Relaxed surfaces of Rb2Sc9Te12 (P-31m)

Miller indices refer to the conventional cell with roughly a = 7.3 Å, c = 15.6 Å. A slab's termination, or an adsorbate's site, needn't be the most stable one. Unless it was free, the lattice is the bulk crystal's, which may come from another functional.

A (0001) slab (Rb2Sc9Te12), relaxed in r2SCAN:
23
Lattice="7.3185 0 0 -3.6592 6.338 0 0 0 31.408" pbc="T T F"
Rb 3.659 2.113 8.273
Te -1.193 2.113 10.693
Te 2.426 4.248 10.693
Te -1.233 6.315 10.693
Sc 0 0 12.247
Sc 0 4.225 12.247
Sc 3.659 2.113 12.272
Te 1.218 2.113 14.021
Te -2.438 4.227 14.021
Te 1.221 6.336 14.021
Sc 0 0 15.704
Sc 3.659 2.113 15.7
Sc 0 4.225 15.708
Te 2.439 0.002 17.387
Te 6.098 2.111 17.387
Te 2.442 4.225 17.387
Sc 0 4.225 19.136
Sc 0 0 19.161
Sc 3.659 2.113 19.161
Te 4.892 0.023 20.715
Te 1.233 2.09 20.715
Te 4.852 4.225 20.715
Rb 0 4.225 23.135

A (0001) slab with Sc9Te12 beyond the crystal's formula (Rb6Sc36Te48), relaxed in r2SCAN:
90
Lattice="7.3185 0 0 0 12.6759 0 0 0 46.916" pbc="T T F"
Rb 7.31 8.452 8.156
Te 2.449 -0.001 10.657
Te 6.112 2.115 10.661
Te 2.449 4.23 10.657
Te 6.097 6.33 10.697
Te 2.458 8.453 10.687
Te 6.097 10.576 10.696
Sc 3.674 2.115 12.143
Sc 0.026 0.031 12.166
Sc 0.026 4.199 12.167
Sc 3.647 6.312 12.196
Sc 0.003 8.453 12.25
Sc 3.647 10.594 12.196
Te 4.892 0.009 14.004
Te 1.24 2.115 14.009
Te 4.893 4.22 14.004
Te 1.223 6.33 14.014
Te 4.871 8.453 14.01
Te 1.223 10.575 14.014
Sc 0.008 0.011 15.703
Sc 3.674 2.115 15.705
Sc 0.008 4.219 15.705
Sc 3.666 6.331 15.7
Sc 0.001 8.452 15.699
Sc 3.666 10.574 15.702
Te 2.445 0.005 17.385
Te 6.108 2.112 17.388
Te 2.449 4.226 17.385
Te 6.104 6.336 17.382
Te 2.448 8.45 17.379
Te 6.108 10.571 17.382
Sc 3.669 2.114 19.148
Sc 0.009 4.227 19.146
Sc 0.006 8.452 19.138
Sc 3.667 10.566 19.141
Sc 0.008 0.002 19.165
Sc 3.666 6.339 19.159
Te 4.895 -0.001 20.713
Te 1.224 2.108 20.713
Te 4.883 4.236 20.712
Te 1.235 6.342 20.71
Te 4.882 8.446 20.707
Te 1.223 10.568 20.708
Rb 3.662 2.115 23.459
Rb 0.003 4.226 23.459
Rb 7.315 8.45 23.457
Rb 3.656 10.561 23.457
Te 2.424 0.001 26.203
Te 6.096 2.107 26.208
Te 2.436 4.23 26.209
Te 6.083 6.334 26.206
Te 2.436 8.44 26.204
Te 6.095 10.568 26.203
Sc 3.652 2.11 27.775
Sc 7.312 4.224 27.778
Sc 3.652 6.337 27.757
Sc 7.31 8.449 27.77
Sc 3.649 10.562 27.768
Sc 7.31 12.674 27.751
Te 1.211 2.105 29.534
Te 4.87 4.226 29.537
Te 1.215 6.34 29.534
Te 4.869 8.45 29.531
Te 1.21 10.564 29.528
Te 4.873 12.671 29.531
Sc 3.652 2.102 31.214
Sc 7.317 4.223 31.217
Sc 3.652 6.345 31.216
Sc 7.31 8.457 31.211
Sc 3.644 10.561 31.211
Sc 7.31 12.665 31.213
Te 6.095 2.101 32.902
Te 2.447 4.223 32.906
Te 6.096 6.346 32.902
Te 2.426 8.456 32.912
Te 6.079 10.561 32.907
Te 2.426 12.667 32.912
Sc 3.671 2.082 34.72
Sc 7.315 4.223 34.666
Sc 3.671 6.364 34.72
Sc 7.292 8.477 34.749
Sc 7.292 12.645 34.75
Sc 3.645 10.561 34.773
Te 1.222 2.1 36.22
Te 4.86 4.223 36.229
Te 1.222 6.346 36.22
Te 4.87 0.001 36.259
Te 4.87 8.446 36.259
Te 1.206 10.561 36.255
Rb 0.008 4.224 38.76

A (0001) slab with Sc9Te12 beyond the crystal's formula (Rb2Sc18Te24), relaxed in r2SCAN:
44
Lattice="7.3185 0 0 -3.6592 6.338 0 0 0 41.4203" pbc="T T F"
Te 2.44 0 7.9
Te -1.22 2.113 7.9
Te 2.439 4.225 7.9
Sc 0 0 9.354
Sc 3.659 2.113 9.356
Sc 0 4.225 9.356
Te 4.879 0 11.247
Te 1.22 2.113 11.247
Te -2.439 4.225 11.247
Sc 0 0 12.943
Sc 3.659 2.113 12.946
Sc 0 4.225 12.946
Te 2.437 0 14.628
Te -1.218 2.11 14.628
Te 2.441 4.228 14.628
Sc 0 0 16.413
Sc 3.659 2.113 16.395
Sc 0 4.225 16.395
Te 4.887 0 17.956
Te 1.216 2.106 17.956
Te -2.444 4.232 17.956
Rb 3.659 2.113 20.71
Rb 0 4.225 20.71
Te 2.431 0 23.464
Te -1.216 2.106 23.464
Te 2.444 4.232 23.464
Sc 0 0 25.008
Sc 3.659 2.113 25.025
Sc 0 4.225 25.025
Te 4.882 0 26.792
Te 1.218 2.11 26.792
Te -2.441 4.228 26.792
Sc 0 0 28.477
Sc 3.659 2.113 28.474
Sc 0 4.225 28.474
Te 2.44 0 30.173
Te -1.22 2.113 30.173
Te 2.439 4.225 30.173
Sc 0 0 32.067
Sc 3.659 2.113 32.064
Sc 0 4.225 32.064
Te 4.878 0 33.521
Te 1.22 2.113 33.521
Te -2.439 4.225 33.521
